Relaxed structures: Fm-3m PrN(100) on I-42d CuGaS2(101)

7 cells of PrN(100) on 3 of CuGaS2(101), with [001] along [010]; the film is strained by +2.0% and −3.4% in the plane and +0.8% along its normal. The learned potential PET-MAD placed the film on the substrate, for up to three pairs of terminations. DFT then relaxed up to 6 Å on each side of the interface, with the rest of the substrate held and the rest of the film rigid, and the same atoms of each slab alone.

The interface (30 Cu, 30 Ga, 63 N, 63 Pr and 60 S atoms), relaxed in r2SCAN+rVV10:
246
Lattice="5.3055 0 0 -2.6528 17.5959 0 0 0 60.48" pbc="T T F"
S 3.98 5.031 7.209
S 1.327 10.896 7.209
S -1.326 16.762 7.209
S 1.266 2.735 8.196
S 3.919 8.601 8.196
S 1.266 14.466 8.196
Ga 2.272 0.771 8.335
Ga -0.381 6.636 8.335
Ga 2.272 12.501 8.335
Ga 2.645 4.394 8.889
Ga -0.008 10.259 8.889
Ga 2.645 16.124 8.889
S 4.054 0.371 9.617
S 1.401 6.236 9.617
S -1.252 12.102 9.617
Cu 0.099 2.175 10.077
Cu 2.752 8.04 10.077
Cu 0.099 13.906 10.077
S 3.967 3.873 10.719
S 1.314 9.738 10.719
S -1.339 15.604 10.719
Cu -0.033 5.646 11.3
Cu 2.62 11.511 11.3
Cu -0.033 17.377 11.3
S 1.327 1.569 11.912
S 3.98 7.435 11.912
S 1.327 13.3 11.912
Ga 2.653 3.332 12.501
Ga 0 9.197 12.501
Ga 2.653 15.063 12.501
S 1.324 5.098 13.093
S -1.329 10.964 13.093
S 1.324 16.829 13.093
Ga 0 0.999 13.684
Ga 2.653 6.865 13.684
Ga 0 12.73 13.684
S 3.979 2.767 14.278
S 1.326 8.632 14.278
S -1.326 14.497 14.278
Cu 0 4.532 14.867
Cu 2.653 10.397 14.867
Cu 0 16.262 14.867
S 1.329 0.433 15.458
S 3.982 6.298 15.458
S 1.329 12.164 15.458
Cu 2.653 2.199 16.05
Cu 0 8.065 16.05
Cu 2.653 13.93 16.05
S 1.326 3.964 16.639
S -1.326 9.83 16.639
S 1.326 15.695 16.639
Ga 2.653 5.732 17.233
Ga 0 11.597 17.233
Ga 2.653 17.462 17.233
S 3.977 1.633 17.824
S 1.324 7.498 17.824
S -1.329 13.363 17.824
Ga 0 3.399 18.416
Ga 2.653 9.264 18.416
Ga 0 15.13 18.416
S 3.979 5.166 19.009
S 1.326 11.032 19.009
S -1.326 16.897 19.009
Cu 2.653 1.066 19.599
Cu 0 6.931 19.599
Cu 2.653 12.797 19.599
S 1.329 2.832 20.19
S 3.982 8.698 20.19
S 1.329 14.563 20.19
Cu 2.653 4.599 20.782
Cu 0 10.464 20.782
Cu 2.653 16.329 20.782
S 3.979 0.499 21.371
S 1.326 6.364 21.371
S -1.326 12.229 21.371
Ga 0 2.266 21.965
Ga 2.653 8.131 21.965
Ga 0 13.997 21.965
S 3.977 4.032 22.556
S 1.324 9.898 22.556
S -1.329 15.763 22.556
Ga 0 5.798 23.148
Ga 2.653 11.664 23.148
Ga 0 17.529 23.148
S 1.326 1.701 23.741
S 3.979 7.566 23.741
S 1.326 13.431 23.741
Cu 2.653 3.466 24.331
Cu 0 9.331 24.331
Cu 2.653 15.196 24.331
S 1.36 5.245 24.888
S 1.311 16.928 24.928
S -1.332 11.091 24.957
Cu 0 1.073 25.481
Cu 2.624 7.04 25.505
Cu 0.012 12.861 25.555
S 4.039 2.887 26.022
S 1.311 8.802 26.104
S -1.384 14.599 26.129
Ga 0.023 4.666 26.63
Ga -0.005 16.302 26.705
Ga 2.658 10.528 26.769
S 1.378 0.546 27.206
S 4.036 6.451 27.191
S 1.326 12.284 27.35
Ga 2.737 2.297 27.79
Ga 0.025 8.231 27.901
Ga 2.701 14.018 28.029
S 1.477 4.146 28.362
Cu 5.085 0.191 28.648
Cu 2.449 6.165 28.643
S -1.427 9.866 28.649
S 1.3 15.834 28.552
Cu -0.311 11.81 28.784
Cu 0.105 2.855 29.311
S 3.743 1.642 29.684
S 1.09 7.499 29.698
S -1.338 13.523 29.74
Cu 2.764 8.859 30.411
Cu 0.134 15.936 30.448
Pr 2.64 6.089 32.32
Pr -0.029 8.671 32.284
N 2.67 8.734 32.338
Pr 2.695 11.278 32.307
N -0.131 16.194 32.28
Pr 2.62 16.175 32.324
Pr 2.515 1.176 32.353
Pr -0.052 3.642 32.371
Pr 0.022 13.601 32.39
N 0.034 1.09 32.508
N 2.425 3.651 32.514
N -0.278 6.099 32.521
N -0.104 11.143 32.489
N 2.352 13.71 32.595
N 0.013 8.661 34.846
N 2.653 11.162 34.849
N 2.638 16.198 34.83
Pr -0.1 1.113 34.907
N 2.621 1.099 34.875
N -0.065 3.627 34.886
Pr 2.569 3.64 34.932
Pr -0.073 6.156 34.903
N 2.586 6.161 34.851
Pr 2.581 8.666 34.861
Pr -0.06 11.151 34.918
N -0.08 13.699 34.917
Pr 2.602 13.682 34.948
Pr -0.08 16.195 34.902
N -0.067 1.116 37.529
Pr 2.586 1.116 37.529
Pr -0.067 3.63 37.529
N 2.586 3.63 37.529
N -0.067 6.144 37.529
Pr 2.586 6.144 37.529
Pr -0.067 8.658 37.529
N 2.586 8.658 37.529
N -0.067 11.171 37.529
Pr 2.586 11.171 37.529
Pr -0.067 13.685 37.529
N 2.586 13.685 37.529
N -0.067 16.199 37.529
Pr 2.586 16.199 37.529
Pr -0.067 1.116 40.15
N 2.586 1.116 40.15
N -0.067 3.63 40.15
Pr 2.586 3.63 40.15
Pr -0.067 6.144 40.15
N 2.586 6.144 40.15
N -0.067 8.658 40.15
Pr 2.586 8.658 40.15
Pr -0.067 11.171 40.15
N 2.586 11.171 40.15
N -0.067 13.685 40.15
Pr 2.586 13.685 40.15
Pr -0.067 16.199 40.15
N 2.586 16.199 40.15
N -0.067 1.116 42.771
Pr 2.586 1.116 42.771
Pr -0.067 3.63 42.771
N 2.586 3.63 42.771
N -0.067 6.144 42.771
Pr 2.586 6.144 42.771
Pr -0.067 8.658 42.771
N 2.586 8.658 42.771
N -0.067 11.171 42.771
Pr 2.586 11.171 42.771
Pr -0.067 13.685 42.771
N 2.586 13.685 42.771
N -0.067 16.199 42.771
Pr 2.586 16.199 42.771
Pr -0.067 1.116 45.393
N 2.586 1.116 45.393
N -0.067 3.63 45.393
Pr 2.586 3.63 45.393
Pr -0.067 6.144 45.393
N 2.586 6.144 45.393
N -0.067 8.658 45.393
Pr 2.586 8.658 45.393
Pr -0.067 11.171 45.393
N 2.586 11.171 45.393
N -0.067 13.685 45.393
Pr 2.586 13.685 45.393
Pr -0.067 16.199 45.393
N 2.586 16.199 45.393
N -0.067 1.116 48.014
Pr 2.586 1.116 48.014
Pr -0.067 3.63 48.014
N 2.586 3.63 48.014
N -0.067 6.144 48.014
Pr 2.586 6.144 48.014
Pr -0.067 8.658 48.014
N 2.586 8.658 48.014
N -0.067 11.171 48.014
Pr 2.586 11.171 48.014
Pr -0.067 13.685 48.014
N 2.586 13.685 48.014
N -0.067 16.199 48.014
Pr 2.586 16.199 48.014
Pr -0.063 1.115 50.662
Pr 2.59 3.629 50.662
Pr -0.063 6.143 50.662
Pr 2.59 8.657 50.662
Pr -0.063 11.17 50.662
Pr 2.59 13.684 50.662
Pr -0.063 16.198 50.662
N 2.582 1.12 50.762
N -0.071 3.634 50.762
N 2.582 6.147 50.762
N -0.071 8.661 50.762
N 2.582 11.175 50.762
N -0.071 13.689 50.762
N 2.582 16.202 50.762
N -0.06 1.114 53.132
N 2.593 3.628 53.132
N -0.06 6.142 53.132
N 2.593 8.656 53.132
N -0.06 11.169 53.132
N 2.593 13.683 53.132
N -0.06 16.197 53.132
Pr 2.586 1.117 53.252
Pr -0.067 3.631 53.252
Pr 2.586 6.144 53.252
Pr -0.067 8.658 53.252
Pr 2.586 11.172 53.252
Pr -0.067 13.685 53.252
Pr 2.586 16.199 53.252

The strained slab of Fm-3m PrN(100) alone (63 N and 63 Pr atoms), relaxed in r2SCAN+rVV10:
126
Lattice="5.3055 0 0 -2.6528 17.5959 0 0 0 34.56" pbc="T T F"
Pr 2.512 1.092 6.871
Pr -0.141 3.606 6.872
Pr 2.512 6.12 6.87
Pr -0.141 8.634 6.872
Pr 2.512 11.147 6.87
Pr -0.141 13.661 6.871
Pr 2.512 16.175 6.871
N 0.052 1.092 6.981
N 2.705 3.606 6.981
N 0.052 6.119 6.98
N 2.704 8.633 6.981
N 0.052 11.146 6.981
N 2.705 13.66 6.98
N 0.051 16.174 6.98
Pr -0.086 1.093 9.418
N 2.554 1.093 9.354
N -0.099 3.606 9.355
Pr 2.567 3.607 9.418
Pr -0.085 6.12 9.418
N 2.555 6.12 9.353
N -0.099 8.634 9.355
Pr 2.567 8.634 9.419
Pr -0.085 11.148 9.418
N 2.554 11.147 9.354
N -0.099 13.662 9.354
Pr 2.567 13.661 9.419
Pr -0.085 16.175 9.419
N 2.554 16.175 9.354
N -0.082 1.093 12.039
Pr 2.571 1.093 12.039
Pr -0.082 3.606 12.039
N 2.571 3.606 12.039
N -0.082 6.12 12.039
Pr 2.571 6.12 12.039
Pr -0.082 8.634 12.039
N 2.571 8.634 12.039
N -0.082 11.147 12.039
Pr 2.571 11.147 12.039
Pr -0.082 13.661 12.039
N 2.571 13.661 12.039
N -0.082 16.175 12.039
Pr 2.571 16.175 12.039
Pr -0.082 1.093 14.661
N 2.571 1.093 14.661
N -0.082 3.606 14.661
Pr 2.571 3.606 14.661
Pr -0.082 6.12 14.661
N 2.571 6.12 14.661
N -0.082 8.634 14.661
Pr 2.571 8.634 14.661
Pr -0.082 11.147 14.661
N 2.571 11.147 14.661
N -0.082 13.661 14.661
Pr 2.571 13.661 14.661
Pr -0.082 16.175 14.661
N 2.571 16.175 14.661
N -0.082 1.093 17.282
Pr 2.571 1.093 17.282
Pr -0.082 3.606 17.282
N 2.571 3.606 17.282
N -0.082 6.12 17.282
Pr 2.571 6.12 17.282
Pr -0.082 8.634 17.282
N 2.571 8.634 17.282
N -0.082 11.147 17.282
Pr 2.571 11.147 17.282
Pr -0.082 13.661 17.282
N 2.571 13.661 17.282
N -0.082 16.175 17.282
Pr 2.571 16.175 17.282
Pr -0.082 1.093 19.903
N 2.571 1.093 19.903
N -0.082 3.606 19.903
Pr 2.571 3.606 19.903
Pr -0.082 6.12 19.903
N 2.571 6.12 19.903
N -0.082 8.634 19.903
Pr 2.571 8.634 19.903
Pr -0.082 11.147 19.903
N 2.571 11.147 19.903
N -0.082 13.661 19.903
Pr 2.571 13.661 19.903
Pr -0.082 16.175 19.903
N 2.571 16.175 19.903
N -0.082 1.093 22.525
Pr 2.571 1.093 22.525
Pr -0.082 3.606 22.525
N 2.571 3.606 22.525
N -0.082 6.12 22.525
Pr 2.571 6.12 22.525
Pr -0.082 8.634 22.525
N 2.571 8.634 22.525
N -0.082 11.147 22.525
Pr 2.571 11.147 22.525
Pr -0.082 13.661 22.525
N 2.571 13.661 22.525
N -0.082 16.175 22.525
Pr 2.571 16.175 22.525
Pr -0.078 1.091 25.173
Pr 2.575 3.605 25.173
Pr -0.078 6.119 25.173
Pr 2.575 8.633 25.173
Pr -0.078 11.146 25.173
Pr 2.575 13.66 25.173
Pr -0.078 16.174 25.173
N 2.567 1.096 25.272
N -0.086 3.61 25.272
N 2.567 6.123 25.272
N -0.086 8.637 25.272
N 2.567 11.151 25.272
N -0.086 13.665 25.272
N 2.567 16.178 25.272
N -0.075 1.091 27.643
N 2.578 3.604 27.643
N -0.075 6.118 27.643
N 2.578 8.632 27.643
N -0.075 11.145 27.643
N 2.578 13.659 27.643
N -0.075 16.173 27.643
Pr 2.571 1.093 27.762
Pr -0.082 3.607 27.762
Pr 2.571 6.12 27.762
Pr -0.082 8.634 27.762
Pr 2.571 11.148 27.762
Pr -0.082 13.661 27.762
Pr 2.571 16.175 27.762

The interface (30 Cu, 30 Ga, 63 N, 63 Pr and 60 S atoms), relaxed in r2SCAN+rVV10:
246
Lattice="5.3055 0 0 -2.6528 17.5959 0 0 0 60.48" pbc="T T F"
S 3.659 1.563 7.223
S 1.006 7.428 7.223
S -1.647 13.293 7.223
Cu 5.232 0.267 7.777
Cu 2.58 6.132 7.777
Cu -0.073 11.998 7.777
Cu -0.305 2.854 8.43
Cu 2.348 8.719 8.43
Cu -0.305 14.585 8.43
S 4.074 4.95 8.729
S 1.422 10.816 8.729
S -1.231 16.681 8.729
Ga 2.738 0.956 9.18
Ga 0.085 6.821 9.18
Ga 2.738 12.686 9.18
S 1.361 2.685 9.886
S 4.013 8.55 9.886
S 1.361 14.416 9.886
Ga 2.645 4.486 10.475
Ga -0.008 10.351 10.475
Ga 2.645 16.216 10.475
S 3.971 0.38 11.06
S 1.318 6.245 11.06
S -1.335 12.111 11.06
Cu 0.001 2.138 11.637
Cu 2.654 8.004 11.637
Cu 0.001 13.869 11.637
S 3.982 3.899 12.236
S 1.329 9.764 12.236
S -1.324 15.629 12.236
Cu 0 5.665 12.828
Cu 2.653 11.53 12.828
Cu 0 17.395 12.828
S 1.326 1.565 13.417
S 3.979 7.43 13.417
S 1.326 13.295 13.417
Ga 2.653 3.332 14.011
Ga 0 9.197 14.011
Ga 2.653 15.063 14.011
S 1.324 5.098 14.602
S -1.329 10.964 14.602
S 1.324 16.829 14.602
Ga 0 0.999 15.194
Ga 2.653 6.865 15.194
Ga 0 12.73 15.194
S 3.979 2.767 15.788
S 1.326 8.632 15.788
S -1.326 14.497 15.788
Cu 0 4.532 16.377
Cu 2.653 10.397 16.377
Cu 0 16.262 16.377
S 1.329 0.433 16.968
S 3.982 6.298 16.968
S 1.329 12.164 16.968
Cu 2.653 2.199 17.56
Cu 0 8.065 17.56
Cu 2.653 13.93 17.56
S 1.326 3.964 18.149
S -1.326 9.83 18.149
S 1.326 15.695 18.149
Ga 2.653 5.732 18.743
Ga 0 11.597 18.743
Ga 2.653 17.462 18.743
S 3.977 1.633 19.334
S 1.324 7.498 19.334
S -1.329 13.363 19.334
Ga 0 3.399 19.926
Ga 2.653 9.264 19.926
Ga 0 15.13 19.926
S 3.979 5.166 20.519
S 1.326 11.032 20.519
S -1.326 16.897 20.519
Cu 2.653 1.066 21.109
Cu 0 6.931 21.109
Cu 2.653 12.797 21.109
S 1.329 2.832 21.7
S 3.982 8.698 21.7
S 1.329 14.563 21.7
Cu 2.653 4.599 22.292
Cu 0 10.464 22.292
Cu 2.653 16.329 22.292
S 3.979 0.499 22.881
S 1.326 6.364 22.881
S -1.326 12.229 22.881
Ga 0 2.266 23.475
Ga 2.653 8.131 23.475
Ga 0 13.997 23.475
S 3.977 4.032 24.066
S 1.324 9.898 24.066
S -1.329 15.763 24.066
Ga 2.659 11.655 24.622
Ga -0.013 17.558 24.648
Ga 0.032 5.767 24.666
S 1.348 13.415 25.227
S 1.312 1.707 25.265
S 3.979 7.529 25.251
Cu 2.694 3.427 25.917
Cu -0.021 9.31 25.852
Cu 2.636 15.206 25.887
S 1.337 5.215 26.446
S -1.343 11.108 26.399
S 1.327 17.002 26.393
Cu 0.096 12.786 27.03
Cu 0.037 1.157 27.092
Cu 2.771 6.905 27.13
S 1.428 8.73 27.513
S -1.175 14.611 27.497
S 3.907 2.798 27.751
Ga -0.026 4.54 28.172
Ga 2.592 10.626 28.177
Ga -0.046 16.549 28.182
Ga 2.207 14.25 28.527
Ga -0.408 8.299 28.69
S 1.292 0.566 28.913
S 1.243 12.282 28.939
S 3.983 6.315 28.982
S 1.524 15.957 29.706
Ga 2.669 2.228 29.794
S -1.267 10.024 29.78
S 1.246 4.003 29.894
N 2.967 1.962 31.636
Pr 0.002 2.063 32.159
Pr -0.116 12.073 32.286
Pr -0.084 16.997 32.263
Pr 2.692 4.669 32.361
Pr -0.076 7.055 32.384
Pr 2.542 9.558 32.373
Pr 2.563 14.568 32.369
N 2.703 7.051 32.525
N 0.166 9.528 32.527
N 2.772 12.106 32.49
N -0.01 14.557 32.51
N -2.485 17.147 32.493
N -0.233 4.564 32.581
N -0.003 2.027 34.846
N 0.005 17.162 34.797
Pr -0.016 4.526 34.917
N 2.586 4.489 34.879
N -0.027 7.062 34.908
Pr -0.066 9.584 34.927
N 2.647 9.561 34.924
N -0.025 12.091 34.888
Pr 2.59 12.079 34.918
Pr -0.05 14.58 34.921
N 2.594 14.595 34.879
Pr 2.615 17.128 34.86
Pr 2.624 2.023 35.014
Pr 2.607 7.073 34.961
Pr -0.034 2.029 37.543
N 2.619 2.029 37.543
N -0.034 4.543 37.543
Pr 2.619 4.543 37.543
Pr -0.034 7.056 37.543
N 2.619 7.056 37.543
N -0.034 9.57 37.543
Pr 2.619 9.57 37.543
Pr -0.034 12.084 37.543
N 2.618 12.084 37.543
N -0.034 14.597 37.543
Pr 2.619 14.597 37.543
Pr -0.034 17.111 37.543
N 2.619 17.111 37.543
N -0.034 2.029 40.165
Pr 2.619 2.029 40.165
Pr -0.034 4.543 40.165
N 2.619 4.543 40.165
N -0.034 7.056 40.165
Pr 2.619 7.056 40.165
Pr -0.034 9.57 40.165
N 2.619 9.57 40.165
N -0.034 12.084 40.165
Pr 2.618 12.084 40.165
Pr -0.034 14.597 40.165
N 2.619 14.597 40.165
N -0.034 17.111 40.165
Pr 2.619 17.111 40.165
Pr -0.034 2.029 42.786
N 2.619 2.029 42.786
N -0.034 4.543 42.786
Pr 2.619 4.543 42.786
Pr -0.034 7.056 42.786
N 2.619 7.056 42.786
N -0.034 9.57 42.786
Pr 2.619 9.57 42.786
Pr -0.034 12.084 42.786
N 2.618 12.084 42.786
N -0.034 14.597 42.786
Pr 2.619 14.597 42.786
Pr -0.034 17.111 42.786
N 2.619 17.111 42.786
N -0.034 2.029 45.408
Pr 2.619 2.029 45.408
Pr -0.034 4.543 45.408
N 2.619 4.543 45.408
N -0.034 7.056 45.408
Pr 2.619 7.056 45.408
Pr -0.034 9.57 45.408
N 2.619 9.57 45.408
N -0.034 12.084 45.408
Pr 2.618 12.084 45.408
Pr -0.034 14.597 45.408
N 2.619 14.597 45.408
N -0.034 17.111 45.408
Pr 2.619 17.111 45.408
Pr -0.034 2.029 48.029
N 2.619 2.029 48.029
N -0.034 4.543 48.029
Pr 2.619 4.543 48.029
Pr -0.034 7.056 48.029
N 2.619 7.056 48.029
N -0.034 9.57 48.029
Pr 2.619 9.57 48.029
Pr -0.034 12.084 48.029
N 2.618 12.084 48.029
N -0.034 14.597 48.029
Pr 2.619 14.597 48.029
Pr -0.034 17.111 48.029
N 2.619 17.111 48.029
Pr 2.622 2.028 50.677
Pr -0.03 4.542 50.677
Pr 2.622 7.055 50.677
Pr -0.03 9.569 50.677
Pr 2.622 12.083 50.677
Pr -0.03 14.596 50.677
Pr 2.622 17.11 50.677
N -0.038 2.032 50.776
N 2.614 4.546 50.776
N -0.038 7.06 50.776
N 2.614 9.573 50.776
N -0.038 12.087 50.776
N 2.614 14.601 50.776
N -0.038 17.115 50.776
N 2.625 2.027 53.147
N -0.027 4.54 53.147
N 2.625 7.054 53.147
N -0.027 9.568 53.147
N 2.625 12.082 53.147
N -0.027 14.595 53.147
N 2.625 17.109 53.147
Pr -0.034 2.029 53.267
Pr 2.618 4.543 53.267
Pr -0.034 7.057 53.267
Pr 2.618 9.57 53.267
Pr -0.034 12.084 53.267
Pr 2.618 14.598 53.267
Pr -0.034 17.111 53.267
